Relaxed structures: C2/c Y2GeO5(20-1) on R-3m RbTmO2(0001)

2 cells of Y2GeO5(20-1) on 12 of RbTmO2(0001), with [010] along [11-20]; the film is strained by +0.0% and −2.2% in the plane and +0.8% along its normal. The learned potential PET-MAD placed the film on the substrate, for up to three pairs of terminations. DFT then relaxed up to 6 Å on each side of the interface, with the rest of the substrate held and the rest of the film rigid, and the same atoms of each slab alone.

The interface (20 Ge, 172 O, 36 Rb, 36 Tm and 40 Y atoms), relaxed in r2SCAN+rVV10:
304
Lattice="-3.4033 5.8946 0 -15.3147 -8.842 0 0 0 53.76" pbc="T T F"
Rb -13.739 -5.97 7.082
Rb -15.441 -3.022 7.082
Rb -8.634 -3.022 7.082
Rb -10.336 -0.075 7.082
Rb -3.53 -0.075 7.082
Rb -5.231 2.872 7.082
O -11.975 -6.911 8.93
O -13.677 -3.964 8.93
O -6.87 -3.964 8.93
O -8.572 -1.017 8.93
O -1.765 -1.017 8.93
O -3.467 1.931 8.93
O -15.275 -6.85 9.035
O -16.976 -3.903 9.035
O -10.17 -3.903 9.035
O -11.871 -0.955 9.035
O -5.065 -0.956 9.035
O -6.766 1.992 9.035
Tm -11.906 -4.907 10.042
Tm -13.608 -1.96 10.042
Tm -6.802 -1.96 10.042
Tm -8.503 0.988 10.042
Tm -1.697 0.988 10.042
Tm -3.398 3.935 10.042
Tm -13.626 -7.865 10.19
Tm -15.328 -4.917 10.19
Tm -8.521 -4.917 10.19
Tm -10.223 -1.97 10.19
Tm -3.417 -1.97 10.19
Tm -5.118 0.977 10.19
O -13.591 -5.878 11.333
O -10.248 -5.914 11.281
O -11.949 -2.966 11.281
O -5.143 -2.966 11.281
O -15.293 -2.931 11.333
O -8.486 -2.931 11.333
O -10.188 0.017 11.333
O -6.845 -0.019 11.281
O -3.381 0.017 11.333
O -0.038 -0.019 11.281
O -1.74 2.928 11.281
O -5.083 2.964 11.333
Rb -15.315 -6.877 13.385
Rb -11.911 -6.877 13.385
Rb -17.016 -3.93 13.385
Rb -13.613 -3.93 13.385
Rb -10.21 -3.93 13.385
Rb -6.807 -3.93 13.385
Rb -11.912 -0.982 13.385
Rb -8.508 -0.982 13.385
Rb -5.105 -0.982 13.385
Rb -1.702 -0.982 13.385
Rb -6.806 1.965 13.385
Rb -3.403 1.965 13.385
O -13.613 -7.86 15.492
O -15.315 -4.912 15.492
O -11.912 -4.912 15.492
O -8.508 -4.912 15.492
O -13.613 -1.965 15.492
O -10.21 -1.965 15.492
O -6.806 -1.965 15.492
O -3.403 -1.965 15.492
O -8.508 0.982 15.492
O -5.105 0.982 15.492
O -1.702 0.982 15.492
O -3.403 3.93 15.492
Tm -13.613 -5.895 16.615
Tm -10.21 -5.895 16.615
Tm -15.315 -2.947 16.615
Tm -11.912 -2.947 16.615
Tm -8.508 -2.947 16.615
Tm -5.105 -2.947 16.615
Tm -10.21 0 16.615
Tm -6.806 0 16.615
Tm -3.403 0 16.615
Tm 0 0 16.615
Tm -5.105 2.947 16.615
Tm -1.702 2.947 16.615
O -15.315 -6.877 17.739
O -11.911 -6.877 17.739
O -17.016 -3.93 17.739
O -13.613 -3.93 17.739
O -10.21 -3.93 17.739
O -6.807 -3.93 17.739
O -11.912 -0.982 17.739
O -8.508 -0.982 17.739
O -5.105 -0.982 17.739
O -1.702 -0.982 17.739
O -6.806 1.965 17.739
O -3.403 1.965 17.739
Rb -13.613 -7.86 19.846
Rb -15.315 -4.912 19.846
Rb -11.912 -4.912 19.846
Rb -8.508 -4.912 19.846
Rb -13.613 -1.965 19.846
Rb -10.21 -1.965 19.846
Rb -6.806 -1.965 19.846
Rb -3.403 -1.965 19.846
Rb -8.508 0.982 19.846
Rb -5.105 0.982 19.846
Rb -1.702 0.982 19.846
Rb -3.403 3.93 19.846
O -13.645 -5.906 21.93
O -15.349 -2.96 21.935
O -8.535 -2.959 21.913
O -10.241 -0.012 21.918
O -3.43 -0.005 21.936
O -5.125 2.941 21.934
O -15.282 -8.822 22.005
O -16.992 -5.864 22.009
O -10.175 -5.873 21.972
O -11.88 -2.918 21.97
O -5.082 -2.927 21.956
O -6.783 0.021 21.956
Tm -11.911 -6.869 23.017
Tm -13.611 -3.92 23.012
Tm -6.794 -3.923 22.993
Tm -8.502 -0.967 22.995
Tm -1.691 -0.972 23.043
Tm -3.397 1.983 23.049
Tm -10.227 -3.933 23.132
Tm -11.929 -0.988 23.142
Tm -5.119 -0.982 23.133
Tm -6.825 1.961 23.124
Tm -15.329 -6.879 23.183
Tm -17.036 -3.931 23.188
O -11.946 -4.925 24.11
O -13.649 -1.979 24.12
O -6.862 -1.991 24.114
O -8.556 0.961 24.115
O -1.754 0.959 24.146
O -8.446 -4.861 24.231
O -10.14 -1.927 24.228
O -3.372 -1.931 24.21
O -5.073 1.007 24.224
O -3.469 3.904 24.186
O -13.546 -7.806 24.251
O -15.241 -4.862 24.25
Rb -8.356 -2.87 25.967
Rb -10.102 0.064 26.045
Rb -3.337 0.057 26.05
Rb -13.402 -5.726 26.081
Rb -15.128 -2.841 26.075
Rb -5.237 2.927 26.112
O -13.287 -3.398 28.504
O -3.91 -1.881 28.525
O -10.274 -0.836 29.249
O -0.947 0.622 29.295
Y -18.111 -3.858 29.559
O -15.867 -3.857 29.595
Y -8.755 -2.399 29.627
O -6.515 -2.421 29.612
Ge -4.763 -2.748 29.734
O -4.722 3.844 29.687
Ge -14.125 -4.216 29.758
O -10.702 -3.49 29.767
Y -12.173 -1.898 29.759
Y -2.801 -0.449 29.849
O -13.966 -0.488 30.06
O -4.584 0.987 30.074
O -13.838 -5.854 30.388
O -7.875 1.508 30.363
O -8.492 -4.383 30.657
O -2.521 3.025 30.663
Ge -10.2 -4.826 30.77
Y -15.635 -1.776 30.832
Y -6.27 -0.298 30.817
Ge -4.221 2.558 30.758
Y -15.905 -6.847 30.917
Y -9.947 0.526 30.911
O -13.76 -3.198 31.197
O -4.411 -1.746 31.201
O -17.726 -2.591 31.271
O -8.366 -1.102 31.285
O -11.503 -0.967 31.792
O -2.152 0.528 31.818
O -10.965 -4.645 32.318
O -5.013 2.77 32.293
O -15.811 -1.294 32.877
O -6.441 0.186 32.865
Y -13.15 -4.863 33.038
Y -7.194 2.508 33.031
O -15.163 -6.422 33.193
O -9.208 0.95 33.187
Y -17.594 -2.617 33.492
Ge -11.739 -1.359 33.456
Y -8.234 -1.137 33.499
Ge -2.381 0.113 33.473
O -17.517 -4.869 33.648
O -8.156 -3.392 33.642
O -12.678 -2.78 33.844
O -3.322 -1.308 33.849
O -14.976 -3.93 34.102
O -5.615 -2.458 34.106
O -10.228 -1.754 34.209
O -0.869 -0.28 34.209
Ge -15.993 -5.332 34.344
Ge -10.038 2.037 34.344
Y -10.154 -4.04 34.356
Y -4.199 3.328 34.356
O -12.554 -0.218 34.537
O -3.195 1.255 34.537
Y -14.581 -1.726 34.677
Y -5.221 -0.252 34.677
O -11.938 -5.365 34.898
O -5.983 2.003 34.898
O -16.679 -2.226 35.482
O -7.32 -0.752 35.482
O -16.192 -5.896 35.966
O -10.237 1.472 35.966
O -9.93 -4.19 36.543
O -3.974 3.178 36.543
Y -11.741 -0.081 36.762
Y -2.382 1.393 36.762
O -14.047 -1.086 36.9
O -4.688 0.388 36.9
Y -11.949 -5.101 37.079
Ge -17.279 -2.13 37.1
Ge -7.92 -0.657 37.1
Y -5.994 2.268 37.079
O -13.885 -3.877 37.214
O -4.526 -2.403 37.214
O -15.585 -8.269 37.309
O -9.629 -0.901 37.309
O -11.793 -2.125 37.791
O -2.434 -0.651 37.791
O -13.494 -6.51 37.885
O -7.538 0.858 37.885
Y -15.425 -5.287 38.023
Ge -13.501 -2.365 38.003
Ge -4.142 -0.891 38.003
Y -9.469 2.082 38.023
O -16.737 -3.409 38.207
O -7.378 -1.935 38.207
Y -9.68 -2.94 38.343
Y -3.724 4.428 38.343
O -11.489 1.17 38.562
O -2.13 2.643 38.562
O -11.185 -4.494 39.138
O -5.23 2.874 39.138
O -14.097 -2.276 39.623
O -4.738 -0.802 39.623
O -15.434 -5.029 40.206
O -9.479 2.34 40.206
Y -16.196 -2.776 40.428
Y -6.837 -1.302 40.428
O -8.858 -2.807 40.57
O -2.903 4.562 40.57
Y -11.262 1.016 40.748
Y -1.903 2.489 40.748
Ge -11.379 -5.061 40.761
Ge -5.423 2.307 40.761
O -11.187 -1.271 40.892
O -1.828 0.202 40.892
O -12.386 -6.467 41.018
O -6.43 0.901 41.018
O -14.697 -7.615 41.255
O -8.741 -0.247 41.255
O -9.855 -5.523 41.456
O -3.9 1.846 41.456
Y -13.182 -1.885 41.611
Ge -9.677 -1.666 41.648
Y -3.823 -0.411 41.611
Ge -3.721 5.702 41.648
O -12.206 -3.971 41.916
O -6.25 3.397 41.916
Y -14.222 -5.539 42.089
Y -8.266 1.829 42.089
O -14.975 -3.205 42.232
O -5.616 -1.731 42.232
O -16.401 -5.776 42.791
O -10.445 1.592 42.791
O -9.915 -2.064 43.306
O -3.959 5.304 43.306
O -13.058 -1.916 43.824
O -3.699 -0.443 43.824
O -13.622 -7.17 43.901
O -7.666 0.198 43.901
Y -11.468 -3.553 44.206
Y -5.512 3.815 44.206
Ge -17.173 -5.57 44.333
Ge -7.814 -4.096 44.333
Y -15.162 -2.704 44.271
Y -5.803 -1.23 44.271
O -9.518 -4.552 44.42
O -3.562 2.817 44.42
O -13.563 -4.524 44.725
O -7.607 2.844 44.725
O -16.821 -4.006 45.021
O -7.462 -2.533 45.021
Y -15.202 -8.48 45.317
Y -9.246 -1.112 45.317
Ge -13.266 -6.157 45.36
O -10.725 0.488 45.373
Ge -7.31 1.212 45.36
O -1.366 1.962 45.373
O -11.506 -6.451 45.466
Y -12.668 -0.623 45.478
O -5.55 0.918 45.466
Y -3.309 0.85 45.478
O -11.142 -2.17 45.84
O -1.783 -0.697 45.84
O -14.079 -7.034 46.581
O -8.123 0.334 46.581

The slab of R-3m RbTmO2(0001) alone (72 O, 36 Rb and 36 Tm atoms), relaxed in r2SCAN+rVV10:
144
Lattice="-3.4033 5.8946 0 -15.3147 -8.842 0 0 0 33.6" pbc="T T F"
Rb -13.739 -5.97 7.266
Rb -15.441 -3.022 7.266
Rb -8.634 -3.022 7.266
Rb -10.336 -0.075 7.266
Rb -3.53 -0.075 7.266
Rb -5.231 2.872 7.266
O -11.975 -6.911 9.114
O -13.677 -3.964 9.114
O -6.87 -3.964 9.114
O -8.572 -1.017 9.114
O -1.765 -1.017 9.114
O -3.467 1.931 9.114
O -15.275 -6.85 9.219
O -16.976 -3.903 9.219
O -10.17 -3.903 9.219
O -11.871 -0.955 9.219
O -5.065 -0.956 9.219
O -6.766 1.992 9.219
Tm -11.906 -4.907 10.225
Tm -13.608 -1.96 10.225
Tm -6.802 -1.96 10.225
Tm -8.503 0.988 10.225
Tm -1.697 0.988 10.225
Tm -3.398 3.935 10.225
Tm -13.626 -7.865 10.373
Tm -15.328 -4.917 10.373
Tm -8.521 -4.917 10.373
Tm -10.223 -1.97 10.373
Tm -3.417 -1.97 10.373
Tm -5.118 0.977 10.373
O -13.591 -5.878 11.517
O -10.248 -5.914 11.464
O -11.949 -2.966 11.464
O -5.143 -2.966 11.464
O -15.293 -2.931 11.517
O -8.486 -2.931 11.517
O -10.188 0.017 11.517
O -6.845 -0.019 11.464
O -3.381 0.017 11.517
O -0.038 -0.019 11.464
O -1.74 2.928 11.464
O -5.083 2.964 11.517
Rb -15.315 -6.877 13.569
Rb -11.911 -6.877 13.569
Rb -17.016 -3.93 13.569
Rb -13.613 -3.93 13.569
Rb -10.21 -3.93 13.569
Rb -6.807 -3.93 13.569
Rb -11.912 -0.982 13.569
Rb -8.508 -0.982 13.569
Rb -5.105 -0.982 13.569
Rb -1.702 -0.982 13.569
Rb -6.806 1.965 13.569
Rb -3.403 1.965 13.569
O -13.613 -7.86 15.676
O -15.315 -4.912 15.676
O -11.912 -4.912 15.676
O -8.508 -4.912 15.676
O -13.613 -1.965 15.676
O -10.21 -1.965 15.676
O -6.806 -1.965 15.676
O -3.403 -1.965 15.676
O -8.508 0.982 15.676
O -5.105 0.982 15.676
O -1.702 0.982 15.676
O -3.403 3.93 15.676
Tm -13.613 -5.895 16.799
Tm -10.21 -5.895 16.799
Tm -15.315 -2.947 16.799
Tm -11.912 -2.947 16.799
Tm -8.508 -2.947 16.799
Tm -5.105 -2.947 16.799
Tm -10.21 0 16.799
Tm -6.806 0 16.799
Tm -3.403 0 16.799
Tm 0 0 16.799
Tm -5.105 2.947 16.799
Tm -1.702 2.947 16.799
O -15.315 -6.877 17.922
O -11.911 -6.877 17.922
O -17.016 -3.93 17.922
O -13.613 -3.93 17.922
O -10.21 -3.93 17.922
O -6.807 -3.93 17.922
O -11.912 -0.982 17.922
O -8.508 -0.982 17.922
O -5.105 -0.982 17.922
O -1.702 -0.982 17.922
O -6.806 1.965 17.922
O -3.403 1.965 17.922
Rb -13.613 -7.86 20.029
Rb -15.315 -4.912 20.029
Rb -11.912 -4.912 20.029
Rb -8.508 -4.912 20.029
Rb -13.613 -1.965 20.029
Rb -10.21 -1.965 20.029
Rb -6.806 -1.965 20.029
Rb -3.403 -1.965 20.029
Rb -8.508 0.982 20.029
Rb -5.105 0.982 20.029
Rb -1.702 0.982 20.029
Rb -3.403 3.93 20.029
O -13.641 -5.911 22.123
O -15.342 -2.963 22.123
O -8.536 -2.963 22.123
O -10.237 -0.016 22.123
O -3.431 -0.016 22.123
O -5.132 2.931 22.123
O -15.282 -8.823 22.171
O -16.983 -5.876 22.171
O -10.177 -5.876 22.171
O -11.878 -2.929 22.171
O -5.072 -2.929 22.171
O -6.774 0.019 22.171
Tm -11.9 -6.871 23.197
Tm -13.601 -3.924 23.197
Tm -6.795 -3.924 23.197
Tm -8.496 -0.976 23.197
Tm -1.69 -0.976 23.197
Tm -3.392 1.971 23.197
Tm -15.329 -6.886 23.338
Tm -17.031 -3.939 23.338
Tm -10.224 -3.939 23.338
Tm -11.926 -0.992 23.338
Tm -5.12 -0.992 23.338
Tm -6.821 1.956 23.338
O -11.956 -4.938 24.328
O -13.658 -1.991 24.328
O -6.851 -1.991 24.328
O -8.553 0.957 24.328
O -1.746 0.957 24.328
O -3.448 3.904 24.328
O -13.552 -7.825 24.433
O -15.254 -4.878 24.433
O -8.447 -4.878 24.433
O -10.149 -1.93 24.433
O -3.343 -1.93 24.433
O -5.044 1.017 24.433
Rb -13.497 -5.829 26.205
Rb -15.199 -2.882 26.205
Rb -8.392 -2.882 26.205
Rb -10.094 0.066 26.205
Rb -3.287 0.066 26.205
Rb -4.989 3.013 26.205

The strained slab of C2/c Y2GeO5(20-1) alone (20 Ge, 100 O and 40 Y atoms), relaxed in r2SCAN+rVV10:
160
Lattice="-3.4033 5.8946 0 -15.3147 -8.842 0 0 0 32" pbc="T T F"
O -13.289 -3.327 6.984
O -3.93 -1.853 6.984
O -10.257 -0.821 7.714
O -0.898 0.653 7.714
Y -18.099 -3.853 8.066
O -15.859 -3.922 8.095
Y -8.74 -2.379 8.066
O -6.5 -2.448 8.095
Ge -14.098 -4.202 8.21
O -10.685 -3.475 8.196
Ge -4.739 -2.728 8.21
Y -12.155 -1.871 8.231
Y -2.796 -0.398 8.231
O -4.729 3.893 8.196
O -13.951 -0.468 8.523
O -4.592 1.005 8.523
O -13.796 -5.838 8.837
O -7.84 1.53 8.837
O -8.482 -4.361 9.102
O -2.526 3.007 9.102
Ge -10.189 -4.801 9.215
Ge -4.233 2.568 9.215
Y -15.885 -6.813 9.35
Y -15.609 -1.768 9.28
Y -6.25 -0.294 9.28
Y -9.93 0.555 9.35
O -13.749 -3.192 9.664
O -17.71 -2.562 9.728
O -4.39 -1.718 9.664
O -8.351 -1.089 9.728
O -11.486 -0.938 10.245
O -2.127 0.536 10.245
O -10.954 -4.609 10.761
O -4.998 2.76 10.761
O -15.79 -1.274 11.317
O -6.431 0.2 11.318
Y -13.138 -4.839 11.476
Y -7.182 2.529 11.476
O -15.153 -6.397 11.632
O -9.197 0.971 11.632
Y -17.584 -2.589 11.944
Ge -11.726 -1.337 11.905
Y -8.225 -1.115 11.944
Ge -2.366 0.137 11.905
O -17.502 -4.843 12.087
O -8.143 -3.37 12.087
O -12.666 -2.757 12.29
O -3.307 -1.283 12.29
O -14.959 -3.911 12.553
O -5.6 -2.437 12.553
O -10.215 -1.732 12.654
O -0.856 -0.258 12.654
Ge -15.98 -5.309 12.789
Y -10.141 -4.018 12.801
Ge -10.024 2.059 12.789
Y -4.185 3.351 12.801
O -12.541 -0.196 12.983
O -3.182 1.278 12.983
Y -14.567 -1.703 13.123
Y -5.208 -0.229 13.123
O -11.925 -5.343 13.344
O -5.97 2.026 13.344
O -16.666 -2.203 13.928
O -7.307 -0.729 13.928
O -16.179 -5.874 14.411
O -10.223 1.495 14.411
O -9.916 -4.168 14.989
O -3.961 3.2 14.989
Y -11.727 -0.058 15.207
Y -2.368 1.415 15.207
O -14.034 -1.063 15.345
O -4.675 0.41 15.345
Ge -13.863 -8.002 15.545
Y -11.936 -5.078 15.525
Ge -7.907 -0.634 15.545
Y -5.98 2.29 15.525
O -13.871 -3.854 15.659
O -4.513 -2.381 15.659
O -15.571 -8.247 15.755
O -9.616 -0.879 15.755
O -11.779 -2.102 16.237
O -2.42 -0.628 16.237
O -13.481 -6.488 16.331
O -7.525 0.88 16.331
Ge -13.488 -2.343 16.449
Ge -4.129 -0.869 16.449
Y -15.411 -5.264 16.468
Y -9.456 2.104 16.468
O -16.724 -3.387 16.652
O -7.365 -1.913 16.652
Y -9.666 -2.918 16.789
Y -3.711 4.451 16.789
O -11.476 1.192 17.007
O -2.116 2.666 17.007
O -11.172 -4.472 17.584
O -5.216 2.896 17.584
O -14.084 -2.254 18.068
O -4.725 -0.78 18.068
O -15.421 -5.006 18.651
O -9.465 2.362 18.651
Y -16.182 -2.753 18.873
Y -6.823 -1.28 18.873
O -8.845 -2.784 19.015
O -2.89 4.584 19.015
Ge -11.366 -5.039 19.206
Y -11.248 1.038 19.193
Ge -5.41 2.33 19.206
Y -1.889 2.512 19.193
O -11.173 -1.249 19.338
O -1.814 0.225 19.338
O -12.373 -6.445 19.463
O -6.417 0.924 19.463
O -14.684 -7.593 19.701
O -8.728 -0.225 19.701
O -9.842 -5.5 19.901
O -3.886 1.868 19.901
Y -13.169 -1.862 20.056
Ge -9.664 -1.644 20.093
Y -3.81 -0.389 20.056
Ge -0.305 -0.17 20.093
O -12.193 -3.949 20.361
O -6.237 3.42 20.361
Y -14.209 -5.517 20.535
Y -8.253 1.851 20.535
O -14.962 -3.182 20.677
O -5.603 -1.708 20.677
O -16.388 -5.753 21.237
O -10.432 1.615 21.237
O -9.901 -2.041 21.752
O -3.945 5.327 21.752
O -13.608 -7.147 22.347
O -13.044 -1.894 22.269
O -3.685 -0.42 22.269
O -7.653 0.221 22.347
Y -11.455 -3.531 22.651
Y -15.149 -2.681 22.717
Y -5.79 -1.208 22.717
Y -5.499 3.837 22.651
Ge -17.16 -5.547 22.778
Ge -7.801 -4.074 22.778
O -9.504 -4.529 22.865
O -3.549 2.839 22.865
O -13.549 -4.502 23.171
O -7.594 2.866 23.171
O -16.808 -3.984 23.466
O -7.449 -2.511 23.466
Y -15.189 -8.458 23.762
Ge -13.253 -6.134 23.805
Y -9.233 -1.09 23.762
O -10.712 0.51 23.819
Ge -7.297 1.234 23.805
O -1.353 1.984 23.819
O -11.493 -6.428 23.911
Y -12.655 -0.601 23.924
O -5.537 0.94 23.911
Y -3.295 0.873 23.924
O -11.129 -2.148 24.285
O -1.77 -0.674 24.285
O -14.066 -7.012 25.027
O -8.11 0.357 25.027
